Relaxed point defects in CuInTe2 (I-42d)

Each is one defect in a periodic cell, named by the atoms that it adds and removes. Nearby atoms may have rearranged, and its site needn't be the most stable one. Unless it was free, the lattice is the bulk crystal's, which may come from another functional.

Sn in place of one Cu atom (Cu11In12SnTe24, charge +3), loosely relaxed in r2SCAN:
48
Lattice="3.1155 -9.3464 -6.2467 3.1155 9.3464 -6.2467 9.3464 -3.1155 6.2467" pbc="T T T"
Cu 6.187 3.159 -9.358
Cu 6.263 -3.145 -9.343
In 9.413 -0.097 -9.252
Te 4.649 -4.421 -7.794
Te 7.752 -1.779 -7.773
Te 4.7 1.787 -7.796
In 6.355 -6.131 -6.36
Cu 9.332 3.092 -6.278
Sn 3.12 -9.337 -6.239
Cu 9.31 -3.135 -6.24
In 6.226 0.021 -6.211
Cu 3.135 3.096 -6.241
In 12.38 0.071 -6.147
In 6.302 6.124 -6.143
Te 4.464 -1.576 -4.697
Te 10.652 -1.58 -4.698
Te 8.015 1.559 -4.691
Te 4.442 4.651 -4.673
Te 4.618 -7.647 -4.573
Te 14.085 -4.793 -4.572
Te 8.01 -4.671 -4.649
Cu 3.171 0.022 -3.16
In 12.34 3.042 -3.206
Cu 9.292 6.176 -3.169
Cu 9.364 -6.222 -3.118
In 6.236 -3.092 -3.115
Cu 9.333 -0.01 -3.138
In 6.245 3.095 -3.148
In 12.371 -3.01 -3.015
Te 10.783 -11 -1.699
Te 1.678 -1.472 -1.681
Te 7.805 -7.559 -1.573
Te 4.679 -4.894 -1.58
Te 10.876 -4.873 -1.554
Te 7.79 -1.339 -1.566
Te 4.697 1.332 -1.569
Te 10.907 1.287 -1.561
Te 7.751 4.896 -1.567
In 9.256 3.037 -0.128
Cu 12.431 -6.187 -0.007
In 9.32 -3.106 -0.008
Cu 6.265 0.015 -0.014
Te 11.122 -7.761 1.543
Te 7.54 -4.679 1.519
Te 11.137 -1.587 1.535
Te 4.909 -1.532 1.548
Te 7.564 1.562 1.566
In 9.453 0.071 3.015

Sn in place of one Cu atom (Cu11In12SnTe24, charge +1), loosely relaxed in r2SCAN:
48
Lattice="3.1155 -9.3464 -6.2467 3.1155 9.3464 -6.2467 9.3464 -3.1155 6.2467" pbc="T T T"
Cu 6.139 -3.086 -9.375
In 9.399 -0.096 -9.258
Cu 6.149 3.137 -9.297
Te 4.635 -4.469 -7.787
Te 7.745 -1.812 -7.78
Te 4.63 1.747 -7.774
Cu 9.344 3.026 -6.253
Cu 3.122 -3.105 -6.211
Cu 9.369 -3.071 -6.227
In 6.233 0.007 -6.242
In 12.468 -0.041 -6.197
Cu 3.113 3.119 -6.214
In 6.33 -6.074 -6.127
In 6.296 6.071 -6.114
Te 14.296 -4.585 -4.736
Te 4.464 -1.529 -4.684
Te 7.986 1.534 -4.66
Te 8.054 -4.555 -4.578
Te 10.706 -1.559 -4.634
Te 4.421 4.649 -4.618
Te 4.608 -7.695 -4.478
In 12.308 2.934 -3.218
Cu 9.223 6.134 -3.217
Cu 9.341 -6.208 -3.08
In 12.489 -3.173 -3.124
In 6.167 -3.083 -3.061
Cu 3.069 0.033 -3.145
Cu 9.305 -0.031 -3.092
In 6.231 3.101 -3.111
Te 10.744 -11.116 -1.709
Te 1.692 -1.747 -1.723
Te 7.754 4.88 -1.55
Te 7.83 -7.625 -1.53
Te 4.679 -4.95 -1.535
Te 10.908 -4.891 -1.525
Te 7.75 -1.345 -1.516
Te 10.835 1.299 -1.501
Te 4.622 1.392 -1.531
Sn 1.171 0.98 -1.119
In 9.311 -3.144 -0.007
Cu 6.197 0.044 -0.013
In 9.398 3.205 0.029
Te 11.123 -7.827 1.541
Te 7.543 -4.725 1.527
Te 4.869 -1.547 1.527
Te 7.511 1.668 1.486
Te 11.023 -1.528 1.55
In 9.215 0.117 3.034

Sn in place of one Cu atom (Cu11In12SnTe24, charge -1), relaxed in r2SCAN:
48
Lattice="3.1155 -9.3464 -6.2467 3.1155 9.3464 -6.2467 9.3464 -3.1155 6.2467" pbc="T T T"
Cu 6.198 -2.991 -9.54
In 9.456 -0.128 -9.058
Cu 6.088 3.213 -9.048
Te 4.588 -4.243 -7.991
Te 7.74 -1.897 -7.776
Te 4.567 1.695 -7.729
In 5.839 -6.446 -6.582
In 6.25 -0.036 -6.271
Sn 3.88 -8.576 -6.247
Cu 9.298 -3.26 -6.217
In 12.485 -0.048 -6.123
In 6.224 6.286 -6.143
Te 14.251 -4.534 -4.858
Te 7.84 -4.831 -4.848
Te 4.494 -1.621 -4.753
Te 8.034 1.543 -4.754
Te 10.653 -1.654 -4.69
Te 4.438 4.669 -4.708
Te 4.993 -7.325 -3.774
Cu 9.268 -6.225 -3.216
In 6.246 -3.226 -3.193
Cu 3.229 -0.001 -3.245
Cu 9.322 -0.039 -3.164
In 12.453 3.012 -3.192
In 6.27 3.11 -3.193
In 12.461 -3.194 -3.142
Te 1.719 -1.514 -1.774
Te 10.795 -10.994 -1.699
Te 4.757 1.339 -1.686
Te 10.838 -4.913 -1.599
Te 7.747 -1.382 -1.615
Te 10.863 1.319 -1.579
Te 7.787 4.889 -1.617
Te 7.951 -7.599 -1.441
Te 4.678 -4.785 -1.389
In 9.336 -3.094 -0.052
Cu 6.215 -0.006 -0.075
Cu 6.304 -6.244 -0.01
Cu 12.405 -6.238 -0.02
Cu 12.38 -0.019 0.036
In 9.343 3.148 -0.003
Te 7.511 1.579 1.459
Te 11.214 -7.878 1.592
Te 7.611 -4.675 1.555
Te 11.051 -1.561 1.603
Te 4.855 -1.457 1.565
Cu 6.17 -3.12 3.03
In 9.3 0.139 3.059

Sn in place of one Cu atom (Cu11In12SnTe24, atomic moments summing to 0.6 μB), loosely relaxed in r2SCAN:
48
Lattice="3.1155 -9.3464 -6.2467 3.1155 9.3464 -6.2467 9.3464 -3.1155 6.2467" pbc="T T T"
Cu 6.152 -3.051 -9.388
Cu 6.169 3.103 -9.311
In 9.386 -0.093 -9.249
Te 4.623 -4.408 -7.83
Te 4.637 1.744 -7.772
Te 7.752 -1.827 -7.744
In 6.261 -6.109 -6.18
Cu 3.107 -3.105 -6.223
Cu 9.375 -3.091 -6.203
In 6.241 0.006 -6.235
In 12.44 -0.032 -6.207
Cu 3.134 3.132 -6.21
Cu 9.373 3.057 -6.247
In 6.312 6.074 -6.129
Te 14.309 -4.557 -4.758
Te 4.459 -1.532 -4.689
Te 8.015 1.546 -4.677
Te 8.012 -4.587 -4.613
Te 10.692 -1.561 -4.606
Te 4.437 4.657 -4.6
Te 4.594 -7.74 -4.488
In 12.336 2.937 -3.24
Cu 9.233 6.162 -3.196
Cu 9.318 -6.2 -3.096
In 12.493 -3.172 -3.131
In 6.169 -3.092 -3.07
Cu 3.072 0.025 -3.146
Cu 9.3 -0.015 -3.081
In 6.256 3.1 -3.112
Te 10.764 -11.089 -1.691
Te 1.69 -1.732 -1.691
Te 4.661 1.387 -1.551
Te 7.819 -7.597 -1.535
Te 4.702 -4.97 -1.543
Te 10.901 -4.887 -1.539
Te 7.737 -1.328 -1.53
Te 10.851 1.306 -1.491
Te 7.769 4.89 -1.542
Sn 1.206 1.025 -1.208
In 9.305 -3.126 -0.029
Cu 6.194 0.039 -0.009
In 9.408 3.207 0.033
Te 11.155 -7.847 1.536
Te 7.552 -4.684 1.539
Te 4.881 -1.535 1.545
Te 11.033 -1.514 1.536
Te 7.503 1.681 1.485
In 9.214 0.13 3.026

Sn in place of one Cu atom (Cu11In12SnTe24, charge +2, atomic moments summing to 0.7 μB), loosely relaxed in r2SCAN:
48
Lattice="3.1155 -9.3464 -6.2467 3.1155 9.3464 -6.2467 9.3464 -3.1155 6.2467" pbc="T T T"
Cu 6.27 -3.181 -9.317
In 9.427 -0.077 -9.279
Cu 6.187 3.173 -9.324
Te 4.663 -4.464 -7.774
Te 7.777 -1.782 -7.794
Te 4.688 1.775 -7.798
In 6.347 -6.163 -6.314
Cu 9.339 -3.124 -6.25
Cu 9.353 3.082 -6.262
In 6.246 0.013 -6.241
In 12.404 0.063 -6.186
In 6.283 6.125 -6.186
Te 8.029 -4.654 -4.665
Te 4.487 -1.579 -4.729
Te 10.67 -1.564 -4.704
Te 8.009 1.56 -4.693
Te 4.437 4.648 -4.689
Te 4.655 -7.617 -4.516
Te 14.024 -4.855 -4.493
Cu 3.203 0.035 -3.198
In 12.38 3.037 -3.215
In 6.244 3.112 -3.153
Cu 9.259 6.19 -3.211
Cu 9.362 -6.227 -3.135
In 6.235 -3.107 -3.124
Cu 9.337 -0.004 -3.141
In 12.364 -3.034 -3.022
Te 10.729 -10.944 -1.77
Te 1.75 -1.535 -1.765
Te 7.812 -7.557 -1.57
Te 4.702 -4.901 -1.558
Te 7.799 -1.352 -1.579
Te 4.696 1.346 -1.585
Te 10.9 1.313 -1.57
Te 7.763 4.899 -1.582
Te 10.861 -4.883 -1.543
In 9.257 3.057 -0.104
Cu 12.435 -6.208 -0.015
In 9.313 -3.113 0.004
Cu 6.246 -0.006 -0.048
Cu 12.461 -0.019 -0.011
Sn 12.459 6.22 -0.006
Te 11.131 -7.792 1.536
Te 7.548 -4.685 1.535
Te 11.122 -1.575 1.537
Te 4.874 -1.538 1.504
Te 7.541 1.552 1.53
In 9.422 0.084 3.017
